Relaxed structures from a DFT study of atomic F adsorbed on Ir(211)

They can include metastable forms and reference structures, such as a clean host or a free molecule. Learned potentials proposed many of the starting structures, and made any amorphous part.

A slab (FIr72), relaxed in rev-vdW-DF2 with the first 36 atoms held:
73
Lattice="10.5678 0 0 -2.1136 10.3543 0 0 0 22.5" pbc="T T F"
Ir 9.511 0.863 6
Ir 7.397 2.589 6
Ir 5.284 4.314 6
Ir 3.17 6.04 6
Ir 1.057 7.766 6
Ir -1.057 9.492 6
Ir 3.523 0 6.788
Ir 1.409 1.726 6.788
Ir -0.705 3.451 6.788
Ir 7.75 5.177 6.788
Ir 5.636 6.903 6.788
Ir 3.523 8.629 6.788
Ir 5.988 0.863 7.575
Ir 3.875 2.589 7.575
Ir 1.761 4.314 7.575
Ir -0.352 6.04 7.575
Ir 8.102 7.766 7.575
Ir 5.988 9.492 7.575
Ir 0 0 8.363
Ir 8.454 1.726 8.363
Ir 6.341 3.451 8.363
Ir 4.227 5.177 8.363
Ir 2.114 6.903 8.363
Ir 0 8.629 8.363
Ir 2.466 0.863 9.151
Ir 0.352 2.589 9.151
Ir 8.806 4.314 9.151
Ir 6.693 6.04 9.151
Ir 4.579 7.766 9.151
Ir 2.466 9.492 9.151
Ir 7.045 0 9.938
Ir 4.932 1.726 9.938
Ir 2.818 3.451 9.938
Ir 0.705 5.177 9.938
Ir -1.409 6.903 9.938
Ir 7.045 8.629 9.938
Ir 9.496 0.844 10.718
Ir 7.379 2.57 10.718
Ir 5.272 4.289 10.717
Ir 3.157 6.024 10.715
Ir 1.034 7.749 10.717
Ir -1.072 9.47 10.718
Ir 1.388 1.699 11.453
Ir 9.841 3.425 11.453
Ir 7.732 5.153 11.452
Ir 5.614 6.875 11.456
Ir 3.5 8.602 11.456
Ir 1.389 10.332 11.452
Ir 1.765 4.319 12.249
Ir 5.99 0.874 12.255
Ir 3.857 2.614 12.289
Ir -0.324 6.027 12.289
Ir 8.112 7.77 12.255
Ir 5.995 9.499 12.258
Ir 8.451 1.726 13.15
Ir 4.229 5.18 13.133
Ir 2.116 6.905 13.133
Ir -2.113 10.352 13.15
Ir 6.349 3.456 13.151
Ir 0.003 8.638 13.151
Ir 2.454 0.851 13.771
Ir 0.324 2.555 13.765
Ir 8.797 4.301 13.771
Ir 6.677 6.03 13.774
Ir 4.574 7.76 13.777
Ir 2.459 9.474 13.774
Ir 4.879 1.643 14.501
Ir 2.796 3.364 14.533
Ir 0.623 5.138 14.533
Ir 9.088 6.835 14.501
Ir 6.995 8.552 14.501
Ir 4.866 10.29 14.501
F 1.883 4.464 16.121

A slab (FIr72), relaxed in rev-vdW-DF2 with the first 36 atoms held:
73
Lattice="10.5678 0 0 -2.1136 10.3543 0 0 0 22.5" pbc="T T F"
Ir 9.511 0.863 6
Ir 7.397 2.589 6
Ir 5.284 4.314 6
Ir 3.17 6.04 6
Ir 1.057 7.766 6
Ir -1.057 9.492 6
Ir 3.523 0 6.788
Ir 1.409 1.726 6.788
Ir -0.705 3.451 6.788
Ir 7.75 5.177 6.788
Ir 5.636 6.903 6.788
Ir 3.523 8.629 6.788
Ir 5.988 0.863 7.575
Ir 3.875 2.589 7.575
Ir 1.761 4.314 7.575
Ir -0.352 6.04 7.575
Ir 8.102 7.766 7.575
Ir 5.988 9.492 7.575
Ir 0 0 8.363
Ir 8.454 1.726 8.363
Ir 6.341 3.451 8.363
Ir 4.227 5.177 8.363
Ir 2.114 6.903 8.363
Ir 0 8.629 8.363
Ir 2.466 0.863 9.151
Ir 0.352 2.589 9.151
Ir 8.806 4.314 9.151
Ir 6.693 6.04 9.151
Ir 4.579 7.766 9.151
Ir 2.466 9.492 9.151
Ir 7.045 0 9.938
Ir 4.932 1.726 9.938
Ir 2.818 3.451 9.938
Ir 0.705 5.177 9.938
Ir -1.409 6.903 9.938
Ir 7.045 8.629 9.938
Ir 9.488 0.843 10.719
Ir 7.382 2.571 10.716
Ir 5.271 4.296 10.719
Ir 3.155 6.024 10.719
Ir 1.043 7.747 10.716
Ir -1.071 9.465 10.719
Ir 1.382 1.692 11.457
Ir 9.844 3.427 11.452
Ir 7.731 5.154 11.453
Ir 5.614 6.876 11.455
Ir 3.504 8.606 11.453
Ir 1.389 10.331 11.452
Ir 6 0.864 12.253
Ir 3.877 2.6 12.252
Ir 1.772 4.319 12.252
Ir -0.353 6.051 12.253
Ir 8.089 7.787 12.287
Ir 6.011 9.483 12.287
Ir 0 0 13.127
Ir 8.459 1.729 13.149
Ir 6.342 3.459 13.149
Ir 4.228 5.178 13.147
Ir 2.121 6.905 13.149
Ir 0.002 8.633 13.149
Ir 2.459 0.854 13.774
Ir 0.345 2.58 13.774
Ir 8.797 4.286 13.77
Ir 6.688 6.03 13.776
Ir 4.571 7.758 13.776
Ir 2.44 9.476 13.77
Ir 4.874 1.655 14.496
Ir 2.757 3.377 14.501
Ir 0.647 5.106 14.496
Ir 9.138 6.798 14.495
Ir 4.833 10.313 14.495
Ir 6.995 8.566 14.564
F 7.276 8.912 16.436
